Relaxed surfaces of ZnCdO2 (P41212)

Miller indices refer to the conventional cell with roughly a = 5.8 Å, c = 6.9 Å. A slab's termination, or an adsorbate's site, needn't be the most stable one. Unless it was free, the lattice is the bulk crystal's, which may come from another functional.

A (100) slab (8 Cd, 16 O and 8 Zn atoms), relaxed in r2SCAN:
32
Lattice="5.7557 0 0 0 6.9381 0 0 0 24.0725" pbc="T T F"
O 4.574 3.289 7.176
Cd 0.856 3.347 7.648
O 4.859 0.064 8.087
O 1.959 1.595 8.132
Zn 3.935 1.754 8.108
Cd 3.927 5.082 8.09
Zn 0.972 6.933 8.061
O 1.716 5.206 8.294
O 4.089 2.016 10.126
O 3.818 5.075 10.413
Zn 1.881 5.172 10.362
Cd 1.961 1.873 10.491
Cd 4.76 0.049 10.678
O 1.206 6.865 10.994
Zn 4.754 3.531 11.084
O 0.954 3.656 11.072
Zn 1.002 0.062 12.988
O 4.802 0.187 13
O 4.55 3.396 13.079
Cd 0.996 3.518 13.394
Cd 3.795 5.342 13.582
O 1.938 1.606 13.659
Zn 3.875 1.703 13.71
O 1.667 5.485 13.947
O 4.039 1.737 15.779
O 3.796 5.064 15.94
Cd 1.829 1.613 15.983
O 0.897 3.533 15.985
Zn 4.784 3.463 16.011
Zn 1.821 5.223 15.964
Cd 4.899 6.816 16.425
O 1.181 6.758 16.896

A (201) slab (16 Cd, 32 O and 16 Zn atoms), relaxed in r2SCAN with the first 24 atoms held:
64
Lattice="5.7557 0 0 0 15.0226 0 0 0 24.382" pbc="T T F"
Cd 3.943 1.907 10.564
Zn 1.085 3.788 10.556
O 4.846 3.867 10.683
O 1.706 1.96 10.755
O 4.049 13.081 11.106
Cd 4.691 11.02 11.229
Cd 1.813 12.909 11.203
O 1.171 10.848 11.326
O 1.968 5.039 11.749
O 4.584 6.947 11.677
Zn 3.962 5.119 11.875
Cd 1.065 7 11.867
Zn 1.793 1.083 12.55
Zn 4.671 14.232 12.54
O 0.909 14.378 12.506
O 3.787 0.937 12.583
Cd 3.943 8.315 13.223
Zn 1.085 10.197 13.214
O 4.846 10.276 13.341
O 1.706 8.368 13.413
O 4.049 4.467 13.764
Cd 4.691 2.406 13.887
Cd 1.813 4.295 13.861
O 1.171 2.234 13.984
O 0.954 1.569 7.267
O 3.786 3.245 7.324
Zn 4.878 1.779 7.497
Zn 1.959 3.09 7.575
Cd 3.764 10.776 8.024
O 4.893 12.51 8.012
O 1.679 10.495 8.068
Zn 0.956 12.208 8.22
O 4.025 6.74 8.44
O 1.186 4.497 8.649
Cd 4.723 4.75 8.554
Cd 1.97 6.502 8.733
O 4.597 0.545 9.019
O 2 13.569 9.07
Cd 1.129 0.508 9.184
Zn 3.991 13.746 9.186
Zn 4.669 7.842 9.861
O 0.9 7.948 9.867
O 3.783 9.57 9.91
Zn 1.763 9.675 9.864
O 4.583 13.375 14.345
O 1.968 11.426 14.433
Cd 1.058 13.38 14.541
Zn 3.994 11.546 14.564
O 0.895 5.739 15.187
Zn 4.627 5.65 15.233
O 3.778 7.383 15.24
Zn 1.788 7.451 15.23
Cd 3.808 14.814 15.736
Zn 1.091 1.489 15.902
O 4.848 1.647 16.027
O 1.738 14.732 16.025
Cd 4.84 8.91 16.33
Cd 2.041 10.379 16.401
O 4.091 10.885 16.417
O 1.118 8.55 16.68
Zn 3.813 3.049 16.839
Cd 0.869 4.484 17.043
O 4.54 4.759 16.992
O 1.995 2.755 17.059
